Relaxed surfaces of ZnCo2O4 (Fd-3m)

Miller indices refer to the conventional cell with roughly a = 8.1 Å. A slab's termination, or an adsorbate's site, needn't be the most stable one. Unless it was free, the lattice is the bulk crystal's, which may come from another functional.

A (100) slab (12 Co, 24 O and 6 Zn atoms), relaxed in r2SCAN with the first 14 atoms held:
42
Lattice="5.6995 0 0 0 5.6995 0 0 0 25.2169" pbc="T T F"
Zn 4.275 2.85 11.04
O 0.161 0 11.934
O 2.689 0 11.934
Co 1.425 1.425 12.048
Co 1.425 4.275 12.048
O 0.161 2.85 12.162
O 2.689 2.85 12.162
Zn 4.275 0 13.055
O 1.425 1.586 13.949
O 1.425 4.114 13.949
Co 0 2.85 14.063
Co 2.85 2.85 14.063
O 4.275 1.586 14.177
O 4.275 4.114 14.177
Zn 1.425 0.889 7.603
O 3.005 2.725 7.845
O 5.545 2.725 7.845
Co 4.275 4.157 8.016
Co 4.275 1.387 8.076
O 3.006 5.665 8.091
O 5.543 5.665 8.091
Zn 1.425 2.989 8.988
O 4.275 1.234 9.934
O 4.275 4.428 9.925
Co 2.856 5.691 10.039
Co 5.694 5.691 10.039
O 1.425 1.272 10.092
O 1.425 4.459 10.151
Zn 1.425 5.698 15.085
O 2.999 2.85 15.962
O 5.55 2.85 15.962
Co 4.275 1.44 16.09
Co 4.275 4.26 16.09
O 3.029 0 16.157
O 5.521 0 16.157
Zn 1.425 2.85 17.253
O 4.275 1.216 17.949
O 4.275 4.485 17.949
Co 0.009 0 17.976
Co 2.841 0 17.976
O 1.425 1.181 18.117
O 1.425 4.519 18.117

A (100) slab (24 Co, 48 O and 12 Zn atoms), relaxed in r2SCAN:
84
Lattice="8.0604 0 0 0 8.0604 0 0 0 26.1106" pbc="T T F"
Zn 1.008 7.053 7.617
O 1.836 2.148 7.956
O 0.179 3.897 7.956
O 5.913 6.225 7.954
O 4.163 7.881 7.954
Co 5.969 0.026 8.117
O 7.871 0.19 8.087
Co 8.034 2.092 8.118
Co 2.041 3.954 8.118
O 2.205 5.856 8.087
Co 4.107 6.019 8.117
O 6.141 1.919 8.168
O 3.934 4.126 8.168
Zn 3.088 1.072 8.902
Zn 6.988 4.974 8.902
O 6.163 0.128 9.944
O 7.932 1.897 9.945
O 2.143 4.148 9.945
O 3.913 5.918 9.944
Co 8.052 0.007 10.045
Co 6.033 2.027 10.039
Co 4.043 4.019 10.039
Co 2.023 6.038 10.045
O 0.114 6.158 10.11
O 1.901 7.948 10.11
O 4.142 2.129 10.163
O 5.933 3.916 10.163
Zn 1.008 3.023 11.051
Zn 5.038 7.053 11.055
O 1.901 6.16 11.921
O 0.114 7.945 11.921
Co 2.015 0.004 12.034
O 5.925 2.135 11.964
O 4.15 3.91 11.964
Co 0 6.042 12.034
Co 4.028 2.016 12.054
Co 6.048 4.03 12.054
O 3.909 0.115 12.153
O 2.122 1.902 12.172
O 7.954 4.143 12.172
O 6.167 5.93 12.153
Zn 7.046 1.008 13.055
Zn 3.03 5.038 13.055
O 2.122 0.113 13.939
O 7.954 5.933 13.939
O 3.909 1.9 13.957
O 6.167 4.145 13.957
Co 4.028 -0.001 14.057
Co 2.015 2.011 14.077
Co 0 4.034 14.077
Co 6.048 6.046 14.057
O 4.15 6.165 14.146
O 5.925 7.94 14.146
O 0.114 2.13 14.189
O 1.901 3.915 14.189
Zn 5.038 3.023 15.056
Zn 1.008 7.053 15.06
O 5.933 6.159 15.947
O 4.142 7.947 15.947
O 1.901 2.128 16.001
O 0.114 3.917 16.001
Co 8.052 2.008 16.066
Co 2.023 4.038 16.066
Co 4.043 6.057 16.071
Co 6.033 8.049 16.071
O 7.932 0.118 16.166
O 6.163 1.887 16.167
O 3.913 4.158 16.167
O 2.143 5.927 16.166
Zn 3.088 0.944 17.209
Zn 6.988 5.102 17.209
O 6.141 0.096 17.942
O 3.934 5.95 17.942
O 7.871 1.826 18.024
Co 5.969 1.989 17.994
Co 4.107 4.057 17.994
O 2.205 4.22 18.024
Co 2.041 6.122 17.993
Co 8.034 7.984 17.993
O 4.163 2.195 18.157
O 5.913 3.851 18.157
O 0.179 6.178 18.155
O 1.836 7.928 18.155
Zn 1.008 3.023 18.494

A (311) slab (20 Co, 40 O and 10 Zn atoms), relaxed in r2SCAN with the first 26 atoms held:
70
Lattice="5.6995 0 0 -2.8498 9.4516 0 0 0 26.1715" pbc="T T F"
O 0.161 3.388 10.861
O 2.689 3.388 10.861
Co 1.425 4.726 11.366
O 1.425 1.483 11.939
O 0.161 6.063 11.871
O 2.689 6.063 11.871
O 4.275 1.386 12.145
Zn -1.425 9.022 12.277
Co 0 2.578 12.581
Co 2.85 2.578 12.581
Co 1.425 7.304 12.581
Zn -1.425 5.585 12.885
O 1.425 3.769 13.017
O 4.275 3.672 13.223
O 0.161 8.544 13.292
O 2.689 8.544 13.292
Co 4.275 0.43 13.796
O -0.161 1.767 14.301
O 3.011 1.767 14.301
O 1.425 6.638 14.37
O -1.425 6.541 14.575
Zn 1.425 4.726 14.708
Co 4.275 3.007 15.011
Co 0 7.733 15.011
Co 2.85 7.733 15.011
Zn 1.425 1.289 15.315
O 2.824 5.61 6.903
O 4.274 0.664 7.113
O 1.42 0.531 7.314
Zn 1.368 8.333 7.608
Co -0.024 1.668 7.781
Co 2.864 1.664 7.776
Co -1.645 6.476 7.75
O 4.265 2.849 8.133
Zn 1.807 4.638 8.066
O 1.422 2.823 8.35
O -0.197 7.644 8.398
O 2.978 7.758 8.478
Co -1.424 9.036 8.937
O 2.689 0.908 9.448
O 0.172 0.916 9.456
O -1.447 5.76 9.483
O 1.425 5.663 9.7
Zn 4.294 3.794 9.784
Co -0.013 6.85 10.136
Co 1.427 2.159 10.162
Co 2.839 6.871 10.166
Zn 4.277 0.428 10.489
O -1.423 8.044 10.598
O 1.41 7.961 10.779
O 1.432 8.932 15.447
O -1.42 8.814 15.633
O -0.171 4.238 15.711
O 3.009 4.257 15.704
Co -1.433 5.571 16.246
O -0.156 6.916 16.727
O 3.011 6.942 16.743
O 4.271 2.339 16.784
O 1.389 2.251 17.001
Zn 4.384 0.423 17.238
Co -0.014 3.484 17.413
Co -1.406 8.227 17.382
Co 2.859 3.443 17.494
Zn 1.433 6.232 17.509
O 4.279 4.621 17.862
O -0.137 9.328 18.047
O 1.391 4.483 18.051
O -2.559 9.423 18.138
Co 1.673 1.256 18.499
O 2.755 2.481 19.011

A (211) slab (28 Co, 56 O and 14 Zn atoms), relaxed in r2SCAN with the first 34 atoms held:
98
Lattice="5.6995 0 0 0 13.961 0 0 0 25.5372" pbc="T T F"
O 3.011 10.536 11.03
O 5.539 10.536 11.03
Co 0 6.98 11.123
Co 2.85 6.98 11.123
O 0.161 3.425 11.216
O 2.689 3.425 11.216
O 4.275 8.078 11.76
O 1.425 1.361 11.946
Co 1.425 4.654 11.946
O 1.425 7.947 11.946
Zn 1.425 9.889 11.946
Co 4.275 11.634 11.946
Zn 1.425 13.379 11.946
O 4.275 1.229 12.132
O 0.161 5.883 12.676
O 2.689 5.883 12.676
Co 0 2.327 12.769
Co 2.85 2.327 12.769
O 3.011 12.732 12.862
O 5.539 12.732 12.862
O 1.425 3.425 13.405
Co 4.275 0 13.591
O 4.275 3.293 13.591
Zn 4.275 5.235 13.591
Co 1.425 6.98 13.591
Zn 4.275 8.726 13.591
O 4.275 10.668 13.591
O 1.425 10.536 13.777
O 3.011 1.229 14.321
O 5.539 1.229 14.321
Co 0 11.634 14.414
Co 2.85 11.634 14.414
O 0.161 8.078 14.507
O 2.689 8.078 14.507
O 4.275 1.472 6.961
O 1.425 1.259 7.193
Co 4.275 4.639 7.342
Zn 4.275 13.586 7.334
Co 0.008 2.272 7.82
Co 2.842 2.272 7.82
O 3.05 5.871 7.77
O 5.499 5.871 7.77
O 0.109 12.829 8.028
O 2.741 12.829 8.028
O 4.275 3.342 8.513
O 1.425 3.302 8.627
Zn 1.425 5.268 8.617
Co 1.425 13.941 8.634
Co 4.275 6.917 8.697
O 4.275 10.549 8.846
O 1.425 10.687 8.754
Zn 1.425 8.891 8.971
O 0.162 1.259 9.397
O 2.688 1.259 9.397
Co 2.853 11.646 9.441
Co 5.696 11.646 9.441
O 3.018 8.057 9.548
O 5.531 8.057 9.548
O 1.425 12.754 10.119
Zn 4.275 0.553 10.311
Co 1.425 2.333 10.291
Zn 4.275 4.051 10.35
O 4.275 6.013 10.304
Co 4.275 9.342 10.276
O 4.275 12.601 10.318
O 1.425 5.879 10.483
O 4.275 12.747 15.057
Co 4.275 2.32 15.228
Zn 1.425 4.088 15.206
Co 1.425 9.297 15.246
Zn 1.425 0.591 15.336
O 1.425 6.028 15.254
O 1.425 12.588 15.254
O 4.275 5.906 15.424
O 0.154 10.502 15.929
O 2.695 10.502 15.929
Co 0.012 7.04 16.057
Co 2.838 7.04 16.057
O 3.021 3.448 16.156
O 5.528 3.448 16.156
O 1.425 8.093 16.688
Co 1.425 11.637 16.843
O 4.275 1.372 16.898
Co 4.275 4.66 16.898
O 4.275 8.014 16.865
Zn 4.275 13.43 17.03
O 1.425 1.324 17.084
Zn 4.275 10.871 17.082
Co 0.015 2.389 17.653
Co 2.835 2.389 17.653
O 2.989 5.91 17.654
O 5.56 5.91 17.654
O 2.874 12.252 17.711
O 5.675 12.252 17.711
O 4.275 3.434 18.329
Zn 1.425 5.047 18.264
Co 4.275 7.041 18.317
O 1.425 3.241 18.51

A (111) slab (24 Co, 48 O and 12 Zn atoms), relaxed in r2SCAN:
84
Lattice="5.6995 0 0 0 9.8719 0 0 0 27.981" pbc="T T F"
Co 4.275 2.432 7.171
Zn 1.425 4.18 7.922
Zn 4.275 8.948 8.002
O 4.275 0.977 8.221
O 2.988 3.188 8.198
O 5.561 3.188 8.198
O 1.425 5.92 8.33
O 0.157 8.153 8.322
O 2.693 8.153 8.322
O 1.425 0.818 8.379
O 4.275 5.757 8.366
Co 0.026 1.618 9.338
Co 2.824 1.618 9.338
Co 4.275 4.147 9.325
Co 0.004 6.589 9.303
Co 2.846 6.589 9.303
Co 1.425 9.038 9.311
O 4.275 2.465 10.287
O 1.425 7.402 10.31
O 0.158 0.101 10.441
O 2.692 0.101 10.441
O 1.425 2.279 10.425
O 3.018 5.02 10.422
O 5.531 5.02 10.422
O 4.275 7.216 10.432
Zn 1.425 4.127 11.094
Zn 4.275 9.036 11.093
Co 1.425 0.82 11.671
Co 4.275 5.76 11.657
Zn 4.275 2.466 12.224
Zn 1.425 7.406 12.232
O 0.16 1.553 12.895
O 2.69 1.553 12.895
O 4.275 4.296 12.888
O 3.012 6.488 12.889
O 5.538 6.488 12.889
O 1.425 9.237 12.897
O 1.425 4.112 13.022
O 4.275 9.051 13.03
Co 2.852 0.001 13.995
Co 5.698 0.001 13.995
Co 1.425 2.468 13.99
Co 2.852 4.935 13.986
Co 5.698 4.935 13.986
Co 4.275 7.404 13.99
O 1.425 0.824 14.959
O 4.275 5.757 14.951
O 4.275 0.639 15.093
O 0.16 3.383 15.086
O 2.69 3.383 15.086
O 1.425 5.571 15.084
O 3.012 8.32 15.092
O 5.538 8.32 15.092
Zn 1.425 7.402 15.749
Zn 4.275 2.47 15.757
Co 1.425 4.116 16.31
Co 4.275 9.048 16.324
Zn 1.425 0.809 16.887
Zn 4.275 5.772 16.888
O 0.158 4.835 17.539
O 2.692 4.835 17.539
O 4.275 7.591 17.549
O 1.425 2.657 17.556
O 3.018 9.788 17.559
O 5.531 9.788 17.559
O 4.275 2.471 17.694
O 1.425 7.406 17.671
Co 0.026 3.318 18.643
Co 2.824 3.318 18.643
Co 4.275 0.789 18.656
Co 1.425 5.77 18.67
Co 0.004 8.219 18.678
Co 2.846 8.219 18.678
O 1.425 4.118 19.602
O 4.275 9.051 19.615
O 0.157 6.654 19.659
O 2.693 6.654 19.659
O 1.425 8.888 19.651
O 2.988 1.748 19.783
O 5.561 1.748 19.783
O 4.275 3.959 19.76
Zn 4.275 5.86 19.979
Zn 1.425 0.756 20.059
Co 4.275 2.504 20.809

A (311) slab (40 Co, 80 O and 20 Zn atoms), relaxed in r2SCAN:
140
Lattice="9.8719 0 0 3.2906 10.9138 0 0 0 26.1715" pbc="T T F"
Co 5.775 5.701 7.359
O 6.163 1.05 7.508
O 8.651 9.383 7.501
O 0.995 1.184 7.63
O 6.633 4.162 7.599
O 7.343 6.513 7.589
O 2.693 6.635 7.558
O 1.721 3.957 7.79
O 3.372 9.389 7.821
Zn 9.137 1.676 8.107
Zn 10.848 7.177 8.085
Co 3.205 4.975 8.229
Co 4.042 7.724 8.243
Co 9.803 10.437 8.231
Co 2.377 2.239 8.277
Co 8.134 4.995 8.286
Co 4.866 10.46 8.287
Zn 5.733 2.614 8.425
Zn 7.458 8.292 8.425
O 3.075 0.568 8.651
O 4.738 6.006 8.73
O 3.908 3.272 8.833
O 5.577 8.751 8.84
O 9.015 3.413 8.905
O 9.751 5.832 8.904
O 8.158 0.32 8.98
O 10.73 8.84 8.977
Co 10.677 4.232 9.415
Co 12.349 9.659 9.466
O 1.714 2.647 9.943
O 2.451 5.038 9.963
O 7.579 5.161 10.031
O 3.407 8.067 9.982
O 4.116 10.486 9.966
O 9.23 10.606 9.995
Zn 4.06 0.261 10.234
O 6.658 2.45 10.215
O 8.308 7.918 10.221
Zn 5.737 5.713 10.397
Co 3.285 3.469 10.642
Co 7.393 0.741 10.658
Co 8.205 3.473 10.65
Co 9.035 6.216 10.653
Co 4.956 8.928 10.655
Co 9.864 8.931 10.659
Zn 0.822 1.242 10.973
Zn 2.464 6.695 10.992
O 9.757 4.5 11.087
O 11.408 9.951 11.124
O 8.855 1.797 11.289
O 4.106 1.897 11.349
O 10.502 7.249 11.297
O 4.831 4.319 11.362
O 5.766 7.366 11.377
O 6.501 9.79 11.362
Co 5.75 2.723 11.858
Co 7.409 8.192 11.869
O 6.665 1.141 12.376
O 7.396 3.553 12.372
O 2.648 3.665 12.44
O 8.32 6.589 12.378
O 9.045 9.007 12.381
O 4.307 9.12 12.445
O 1.735 0.96 12.645
O 3.393 6.423 12.658
Zn 10.682 4.222 12.768
Zn 12.346 9.671 12.794
Co 3.286 1.979 13.073
Co 8.224 1.985 13.082
Co 4.113 4.713 13.086
Co 4.941 7.446 13.098
Co 9.875 7.441 13.09
Co 5.759 10.17 13.086
Zn 7.417 5.204 13.403
Zn 9.043 10.669 13.377
O 4.833 3.002 13.514
O 6.491 8.466 13.527
O 3.92 0.305 13.727
O 5.579 5.76 13.732
O 9.053 0.419 13.791
O 9.779 2.836 13.794
O 10.703 5.873 13.799
O 11.434 8.285 13.796
Co 0.818 1.234 14.302
Co 2.476 6.703 14.314
O 2.461 2.06 14.795
O 3.395 5.107 14.809
O 4.12 7.528 14.823
O 5.016 10.55 14.809
O 7.597 2.177 14.875
O 9.243 7.629 14.883
O 9.981 10.388 15.047
O 8.342 4.925 15.084
Zn 5.763 2.73 15.179
Zn 7.405 8.184 15.199
Co 3.271 0.497 15.516
Co 8.234 0.495 15.512
Co 9.063 3.21 15.518
Co 4.941 5.956 15.529
Co 9.893 5.953 15.521
Co 10.706 8.684 15.514
Zn 2.489 3.712 15.775
Zn 4.167 9.164 15.937
O 9.79 1.507 15.951
O 11.44 6.975 15.957
O 10.519 4.264 16.141
O 4.82 1.358 16.19
O 5.776 4.387 16.209
O 6.512 6.779 16.228
O 12.159 9.733 16.176
O 7.401 9.853 16.205
Co 9.041 10.68 16.706
Co 7.422 5.194 16.757
O 7.368 0.586 17.195
O 9.941 9.105 17.191
O 2.65 0.675 17.331
O 8.347 3.593 17.267
O 9.083 6.013 17.266
O 4.318 6.153 17.339
O 3.489 3.419 17.442
O 5.152 8.857 17.52
Zn 0.769 1.133 17.747
Zn 2.494 6.812 17.746
Co 4.185 1.702 17.929
Co 9.964 4.43 17.885
Co 5.021 4.451 17.942
Co 5.849 7.187 17.895
Co 6.651 9.879 17.885
Co 11.586 9.903 17.94
Zn 7.25 2.249 18.086
Zn 8.961 7.75 18.064
O 4.854 0.036 18.35
O 6.505 5.468 18.381
O 7.232 8.241 18.542
O 5.533 2.791 18.613
O 0.883 2.912 18.582
O 1.594 5.263 18.572
O 9.447 0.043 18.67
O 11.935 8.375 18.664
Co 2.451 3.725 18.813
